Relaxed structures: Pnma LaCrO3(100) on Pnma SrSnO3(001)

1 cell of LaCrO3(100) on 1 of SrSnO3(001), with [001] along [100]; the film is strained by +4.4% and +3.7% in the plane and −2.8% along its normal. The learned potential PET-MAD placed the film on the substrate, for up to three pairs of terminations. DFT then relaxed up to 6 Å on each side of the interface, with the rest of the substrate held and the rest of the film rigid, and the same atoms of each slab alone.

The interface (14 Cr, 14 La, 84 O, 14 Sn and 14 Sr atoms), relaxed in r2SCAN+rVV10:
140
Lattice="5.7189 0 0 0 8.081 0 0 0 51.2" pbc="T T F"
O 1.72 4.113 6.669
O 1.72 8.008 6.67
O 5.391 2.02 7.247
Sr 2.829 2.022 7.387
Sr 2.865 6.062 7.589
Sn 0.104 0.051 7.754
Sn 0.104 3.989 7.754
O 5.427 6.061 7.846
O 4.044 0.218 8.808
O 4.045 3.822 8.809
O 1.123 0.256 9.476
O 1.123 3.783 9.475
O 2.738 6.06 10.121
Sn 2.858 -0.001 10.516
Sn 2.857 4.04 10.516
Sr 5.521 2.021 10.569
Sr 0.133 6.061 10.566
O 2.976 2.02 10.903
O 4.475 4.323 11.774
O 4.475 7.799 11.774
O 1.615 4.323 12.149
O 1.615 7.799 12.149
O 0.071 2.02 13.011
Sn 0 0 13.391
Sr 2.712 2.02 13.42
Sn 0 4.04 13.391
Sr 3.007 6.061 13.362
O 5.648 6.061 13.771
O 4.103 0.282 14.633
O 4.103 3.758 14.633
O 1.244 0.282 15.008
O 1.244 3.758 15.008
O 2.789 6.061 15.87
Sn 2.859 0 16.25
Sr 5.571 2.02 16.221
Sn 2.859 4.04 16.25
Sr 0.148 6.061 16.279
O 2.93 2.02 16.63
O 4.475 4.323 17.492
O 4.475 7.799 17.492
O 1.615 4.323 17.867
O 1.615 7.799 17.867
O 0.071 2.02 18.729
Sn 0 0 19.109
Sr 2.712 2.02 19.138
Sn 0 4.04 19.109
Sr 3.007 6.061 19.08
O 5.648 6.061 19.489
O 4.103 0.282 20.351
O 4.103 3.758 20.351
O 1.246 0.294 20.724
O 1.246 3.746 20.724
O 2.759 6.061 21.569
Sr 5.562 2.02 21.923
Sn 2.862 -0.001 21.97
Sn 2.862 4.042 21.97
Sr 0.164 6.061 21.969
O 2.954 2.021 22.372
O 4.49 4.363 23.175
O 4.49 7.759 23.176
O 1.625 4.305 23.585
O 1.625 7.816 23.586
O 5.687 2.02 24.465
Sn 5.704 0.002 24.781
Sn 5.704 4.038 24.781
Sr 2.73 2.02 24.926
Sr 2.957 6.061 24.886
O 0.042 6.061 25.208
O 4.08 0.13 26.02
O 4.08 3.912 26.02
O 1.206 0.319 26.421
O 1.206 3.722 26.421
O 2.566 6.061 27.504
Cr 2.839 0.041 27.565
La 5.57 2.02 27.65
Cr 2.839 4 27.564
La 0.105 6.06 27.641
O 3.125 2.02 27.801
O 4.449 4.341 28.71
O 4.45 7.78 28.71
O 1.574 0.134 29.083
O 1.573 3.906 29.082
La 2.873 6.061 30.121
O 5.33 2.02 30.15
Cr 5.683 4.043 30.237
Cr 5.684 8.078 30.238
La 2.761 2.021 30.303
O 0.329 6.061 30.308
O 4.074 4.312 31.379
O 4.074 7.809 31.379
O 1.217 0.311 31.734
O 1.217 3.729 31.732
O 3.216 2.02 32.845
La 5.666 6.06 32.801
Cr 2.815 0.001 32.886
Cr 2.814 4.04 32.885
O 2.413 6.061 32.925
La 5.683 2.02 32.969
O 4.428 4.326 34.05
O 4.433 7.794 34.049
O 1.574 0.285 34.382
O 1.569 3.753 34.377
Cr 5.674 0 35.542
O 5.273 2.021 35.503
Cr 5.675 4.041 35.543
La 2.823 6.06 35.459
La 2.807 2.021 35.626
O 0.357 6.06 35.582
O 4.06 4.327 36.708
O 4.056 7.793 36.707
O 1.195 0.284 37.038
O 1.201 3.754 37.035
La 5.666 6.06 38.117
Cr 2.815 0.001 38.201
O 3.216 2.02 38.16
Cr 2.814 4.04 38.2
O 2.413 6.061 38.24
La 5.683 2.02 38.284
O 4.428 4.326 39.365
O 4.433 7.794 39.364
O 1.547 0.287 39.729
O 1.542 3.75 39.727
La 2.803 6.06 40.731
O 5.309 2.02 40.923
Cr 5.679 4.057 40.907
O 0.361 6.059 40.908
Cr 5.68 8.066 40.906
La 2.736 2.02 41.012
O 4.04 4.37 41.914
O 4.042 7.744 41.912
O 1.195 0.26 42.566
O 1.197 3.779 42.57
O 3.107 2.013 43.357
Cr 2.942 4.161 43.459
O 2.349 6.061 43.536
La 5.571 6.064 43.507
Cr 2.946 7.965 43.458
La 5.399 2.023 43.685
O 4.503 4.155 44.51
O 4.508 7.965 44.51

The strained slab of Pnma LaCrO3(100) alone (14 Cr, 14 La and 42 O atoms), relaxed in r2SCAN+rVV10:
70
Lattice="5.7189 0 0 0 8.081 0 0 0 32" pbc="T T F"
O 1.031 0.121 7.179
O 1.028 3.922 7.181
La 0.173 6.062 8.023
La 0.012 2.022 8.141
O 3.122 2.021 8.127
Cr 2.657 0.064 8.152
Cr 2.657 3.98 8.151
O 2.528 6.063 8.205
O 4.47 4.282 9.119
O 4.47 7.845 9.119
O 1.67 0.245 9.72
O 1.671 3.799 9.719
La 2.921 6.06 10.617
Cr 5.695 0.002 10.712
O 5.356 2.022 10.686
Cr 5.697 4.04 10.713
O 0.339 6.062 10.698
La 2.885 2.021 10.834
O 4.098 4.312 11.859
O 4.098 7.81 11.859
O 1.197 0.263 12.263
O 1.198 3.777 12.261
O 3.239 2.02 13.338
La 5.688 6.061 13.294
Cr 2.837 0.001 13.378
Cr 2.836 4.041 13.377
O 2.435 6.061 13.418
La 5.705 2.021 13.461
O 4.451 4.327 14.542
O 4.455 7.795 14.541
O 1.596 0.285 14.874
O 1.591 3.753 14.869
Cr 5.696 0 16.035
O 5.295 2.021 15.996
Cr 5.697 4.042 16.035
La 2.846 6.061 15.951
La 2.83 2.021 16.118
O 0.379 6.061 16.075
O 4.082 4.327 17.2
O 4.079 7.794 17.199
O 1.218 0.285 17.53
O 1.224 3.754 17.528
La 5.688 6.061 18.609
Cr 2.837 0.001 18.693
O 3.239 2.02 18.653
Cr 2.836 4.041 18.692
O 2.435 6.061 18.733
La 5.705 2.021 18.776
O 4.451 4.327 19.857
O 4.455 7.795 19.856
O 1.569 0.287 20.222
O 1.564 3.75 20.22
La 2.826 6.061 21.223
O 5.332 2.02 21.415
Cr 5.701 4.057 21.399
O 0.384 6.059 21.401
Cr 5.702 8.067 21.398
La 2.758 2.021 21.505
O 4.062 4.371 22.406
O 4.065 7.744 22.405
O 1.217 0.261 23.058
O 1.219 3.779 23.062
O 3.129 2.014 23.849
Cr 2.965 4.161 23.952
O 2.372 6.061 24.028
La 5.594 6.064 23.999
Cr 2.968 7.965 23.95
La 5.421 2.023 24.178
O 4.525 4.155 25.002
O 4.531 7.965 25.003

The interface (14 Cr, 14 La, 84 O, 14 Sn and 14 Sr atoms), relaxed in r2SCAN+rVV10:
140
Lattice="5.7189 0 0 0 8.081 0 0 0 51.2" pbc="T T F"
O 3.877 4.15 6.529
O 1.741 7.946 6.631
O 0.167 2.074 7.295
Sr 2.769 2.086 7.427
Sr 2.857 6.077 7.622
Sn 5.439 4.011 7.719
Sn 0.165 0.056 7.759
O 5.6 6.061 7.965
O 4.072 0.272 8.74
O 1.373 3.887 9.029
O 4.222 3.526 9.204
O 1.148 0.187 9.501
O 2.856 6.059 10.15
Sn 2.881 0.006 10.534
Sn 2.849 4.03 10.547
Sr 5.653 2.052 10.567
Sr 0.142 6.07 10.575
O 2.812 2.007 10.958
O 4.475 4.323 11.793
O 4.475 7.799 11.793
O 1.615 4.323 12.168
O 1.615 7.799 12.168
O 0.071 2.02 13.03
Sn 0 0 13.41
Sr 2.712 2.02 13.439
Sn 0 4.04 13.41
Sr 3.007 6.061 13.381
O 5.648 6.061 13.791
O 4.103 0.282 14.652
O 4.103 3.758 14.652
O 1.244 0.282 15.027
O 1.244 3.758 15.027
O 2.789 6.061 15.889
Sr 5.571 2.02 16.24
Sn 2.859 0 16.269
Sn 2.859 4.04 16.269
Sr 0.148 6.061 16.298
O 2.93 2.02 16.65
O 4.475 4.323 17.511
O 4.475 7.799 17.511
O 1.615 4.323 17.886
O 1.615 7.799 17.886
O 0.071 2.02 18.748
Sn 0 0 19.128
Sn 0 4.04 19.128
Sr 3.007 6.061 19.099
Sr 2.712 2.02 19.157
O 5.648 6.061 19.509
O 4.103 0.282 20.37
O 4.103 3.758 20.37
O 1.246 0.294 20.745
O 1.246 3.747 20.745
O 2.759 6.061 21.59
Sr 5.562 2.021 21.942
Sn 2.862 -0.001 21.989
Sn 2.862 4.042 21.989
Sr 0.163 6.061 21.988
O 2.956 2.021 22.392
O 4.489 4.365 23.197
O 4.489 7.757 23.198
O 1.625 4.304 23.606
O 1.625 7.819 23.607
O 5.681 2.021 24.486
Sn 5.705 0.003 24.801
Sn 5.705 4.039 24.801
Sr 2.734 2.021 24.946
Sr 2.958 6.061 24.905
O 0.047 6.061 25.228
O 4.082 0.126 26.043
O 4.084 3.915 26.044
O 1.207 0.322 26.441
O 1.209 3.719 26.44
O 2.564 6.061 27.527
Cr 2.839 0.041 27.586
Cr 2.839 4 27.586
La 5.574 2.022 27.672
La 0.102 6.061 27.661
O 3.128 2.021 27.823
O 4.448 4.344 28.736
O 4.449 7.779 28.735
O 1.572 0.138 29.103
O 1.571 3.903 29.102
La 2.873 6.061 30.143
O 5.328 2.021 30.175
La 2.761 2.021 30.325
Cr 5.683 4.044 30.261
O 0.331 6.061 30.331
Cr 5.684 8.078 30.261
O 4.075 4.315 31.402
O 4.075 7.808 31.403
O 1.217 0.312 31.755
O 1.218 3.729 31.756
La 5.666 6.062 32.825
Cr 2.814 0.001 32.908
O 3.216 2.022 32.868
Cr 2.815 4.04 32.909
O 2.413 6.061 32.948
La 5.683 2.021 32.992
O 4.433 4.328 34.072
O 4.428 7.796 34.073
O 1.569 0.288 34.4
O 1.574 3.756 34.405
O 5.273 2.021 35.526
La 2.823 6.062 35.482
Cr 5.675 0 35.566
La 2.807 2.021 35.649
Cr 5.674 4.041 35.565
O 0.357 6.062 35.605
O 4.056 4.329 36.73
O 4.06 7.795 36.731
O 1.202 0.287 37.058
O 1.196 3.757 37.061
La 5.666 6.062 38.14
Cr 2.814 0.001 38.223
O 3.216 2.022 38.184
Cr 2.815 4.04 38.224
La 5.683 2.021 38.307
O 2.413 6.061 38.264
O 4.433 4.328 39.387
O 4.428 7.796 39.388
O 1.506 3.71 39.623
O 1.549 0.399 39.784
Cr 5.633 0 40.836
Cr 0.023 4.074 40.892
La 2.892 5.918 40.871
O 0.475 6.209 40.936
O 5.315 1.98 41.015
La 2.766 2.026 41.084
O 4.049 7.789 41.983
O 1.51 3.822 42.089
O 4.444 4.497 42.179
O 1.374 0.341 42.923
La 5.658 6.137 43.525
O 2.529 5.968 43.61
Cr 3 7.847 43.609
La 5.473 2.115 43.693
O 3.221 2.504 43.738
Cr 2.305 4.092 43.771
O 4.52 8.014 44.594
O 0.655 4.075 44.652

The strained slab of Pnma LaCrO3(100) alone (14 Cr, 14 La and 42 O atoms), relaxed in r2SCAN+rVV10:
70
Lattice="5.7189 0 0 0 8.081 0 0 0 32" pbc="T T F"
O 0.974 0.053 7.148
O 4.673 4.083 7.09
La 5.585 1.924 8.047
Cr 3.039 3.983 8.038
La 0.054 5.963 8.034
O 3.113 1.958 8.098
O 2.523 6.007 8.096
Cr 2.607 8.043 8.1
O 1.222 3.734 9.127
O 4.46 7.79 9.061
O 4.006 4.198 9.587
O 1.664 0.182 9.694
O 5.301 1.981 10.647
O 0.302 6.02 10.637
La 2.827 6.058 10.649
La 2.8 2.073 10.698
Cr 5.641 3.995 10.663
Cr 5.658 8.057 10.667
O 4.059 7.788 11.803
O 1.376 3.744 12.004
O 4.254 4.362 12.008
O 1.152 0.239 12.23
La 5.68 6.062 13.25
Cr 2.828 0.001 13.333
O 3.231 2.022 13.293
Cr 2.83 4.041 13.334
La 5.697 2.021 13.417
O 2.428 6.062 13.373
O 4.448 4.328 14.497
O 4.443 7.796 14.498
O 1.584 0.288 14.825
O 1.589 3.756 14.83
La 2.838 6.062 15.907
Cr 5.69 0 15.991
O 5.287 2.021 15.951
Cr 5.688 4.042 15.99
O 0.372 6.062 16.03
La 2.822 2.021 16.074
O 4.071 4.329 17.155
O 4.074 7.796 17.156
O 1.216 0.288 17.483
O 1.21 3.757 17.486
Cr 2.828 0.001 18.648
O 3.231 2.022 18.608
Cr 2.83 4.041 18.649
La 5.68 6.062 18.565
La 5.697 2.021 18.732
O 2.428 6.062 18.689
O 4.448 4.328 19.812
O 4.443 7.796 19.813
O 1.521 3.711 20.047
O 1.563 0.399 20.209
Cr 5.647 0.001 21.261
Cr 0.038 4.074 21.317
La 2.907 5.918 21.296
O 5.33 1.981 21.44
O 0.49 6.209 21.361
La 2.781 2.027 21.509
O 4.064 7.789 22.408
O 1.525 3.822 22.514
O 4.459 4.498 22.604
O 1.388 0.341 23.348
O 2.543 5.969 24.035
La 5.672 6.137 23.95
Cr 3.015 7.847 24.034
La 5.487 2.116 24.118
O 3.235 2.505 24.163
Cr 2.32 4.092 24.195
O 4.534 8.014 25.019
O 0.669 4.075 25.077

The interface (14 Cr, 14 La, 84 O, 14 Sn and 14 Sr atoms), relaxed in r2SCAN+rVV10:
140
Lattice="5.7189 0 0 0 8.081 0 0 0 51.2" pbc="T T F"
O 1.72 4.113 6.609
O 1.72 8.008 6.61
O 5.391 2.02 7.187
Sr 2.829 2.022 7.326
Sr 2.865 6.062 7.529
Sn 0.104 0.051 7.694
Sn 0.104 3.989 7.694
O 5.427 6.061 7.786
O 4.044 0.218 8.747
O 4.045 3.822 8.748
O 1.123 0.256 9.416
O 1.123 3.783 9.415
O 2.738 6.06 10.061
Sn 2.858 -0.001 10.456
Sr 5.521 2.021 10.509
Sn 2.857 4.04 10.455
Sr 0.133 6.061 10.506
O 2.976 2.02 10.843
O 4.475 4.323 11.714
O 4.475 7.799 11.714
O 1.615 4.323 12.088
O 1.615 7.799 12.088
O 0.071 2.02 12.95
Sn 0 0 13.331
Sn 0 4.04 13.331
Sr 3.007 6.061 13.302
Sr 2.712 2.02 13.36
O 5.648 6.061 13.711
O 4.103 0.282 14.573
O 4.103 3.758 14.573
O 1.244 0.282 14.947
O 1.244 3.758 14.947
O 2.789 6.061 15.809
Sn 2.859 0 16.19
Sr 5.571 2.02 16.16
Sn 2.859 4.04 16.19
Sr 0.148 6.061 16.219
O 2.93 2.02 16.57
O 4.475 4.323 17.432
O 4.475 7.799 17.432
O 1.615 4.323 17.807
O 1.615 7.799 17.807
O 0.071 2.02 18.668
Sn 0 0 19.049
Sn 0 4.04 19.049
Sr 3.007 6.061 19.02
Sr 2.712 2.02 19.078
O 5.648 6.061 19.429
O 4.103 0.282 20.291
O 4.103 3.758 20.291
O 1.242 0.266 20.669
O 1.242 3.776 20.669
O 2.86 6.061 21.523
Sr 5.587 2.021 21.887
Sn 2.864 4.044 21.907
Sr 0.133 6.062 21.922
Sn 2.864 8.078 21.907
O 2.875 2.021 22.287
O 4.529 4.193 23.103
O 4.526 7.929 23.105
O 1.638 4.385 23.518
O 1.635 7.738 23.516
O 0.274 2.022 24.594
Sn 0.022 4.069 24.731
Sn 0.022 8.055 24.731
Sr 2.812 2.022 24.821
Sr 2.921 6.063 24.938
O 5.464 6.062 25.088
O 4.189 0.345 26.015
O 4.188 3.7 26.013
O 1.302 4.164 26.352
O 1.304 7.96 26.35
Cr 2.924 0.01 27.519
La 0.032 2.022 27.481
Cr 2.924 4.035 27.519
O 3.29 6.063 27.514
La 0.077 6.063 27.636
O 2.542 2.022 27.654
O 4.523 0.257 28.681
O 4.524 3.788 28.68
O 1.642 4.361 29.003
O 1.64 7.764 29.002
La 2.933 2.023 30.105
O 0.445 2.023 30.178
Cr 0.063 4.049 30.182
La 2.908 6.063 30.242
O 5.389 6.063 30.182
Cr 0.062 8.078 30.182
O 4.192 0.309 31.338
O 4.192 3.737 31.337
O 1.332 4.326 31.672
O 1.333 7.801 31.67
La 0.056 2.023 32.746
Cr 2.922 0.003 32.829
Cr 2.924 4.044 32.83
O 3.325 6.063 32.789
O 2.522 2.023 32.87
La 0.072 6.064 32.913
O 4.537 0.289 33.994
O 4.542 3.757 33.993
O 1.683 4.328 34.326
O 1.678 7.796 34.321
La 2.932 2.023 35.403
O 5.382 6.064 35.447
Cr 0.065 0.003 35.487
O 0.466 2.022 35.526
Cr 0.064 4.043 35.486
La 2.916 6.064 35.57
O 4.168 0.289 36.652
O 4.165 3.756 36.651
O 1.304 4.328 36.982
O 1.31 7.797 36.98
Cr 2.922 0.003 38.144
La 0.056 2.023 38.061
Cr 2.924 4.044 38.145
O 3.325 6.063 38.105
O 2.522 2.023 38.185
La 0.072 6.064 38.228
O 4.537 0.289 39.309
O 4.542 3.757 39.308
O 1.615 4.374 39.544
O 1.657 7.686 39.705
Cr 0.022 0.003 40.757
La 3.001 2.166 40.792
Cr 0.132 4.01 40.813
O 0.584 1.876 40.858
O 5.424 6.104 40.936
La 2.875 6.058 41.006
O 4.158 0.296 41.904
O 1.619 4.262 42.01
O 4.553 3.587 42.101
O 1.482 7.743 42.844
La 0.047 1.948 43.446
Cr 3.109 0.238 43.53
O 2.638 2.116 43.532
La 5.582 5.969 43.614
Cr 2.414 3.993 43.692
O 3.329 5.58 43.659
O 4.629 0.071 44.515
O 0.763 4.01 44.573
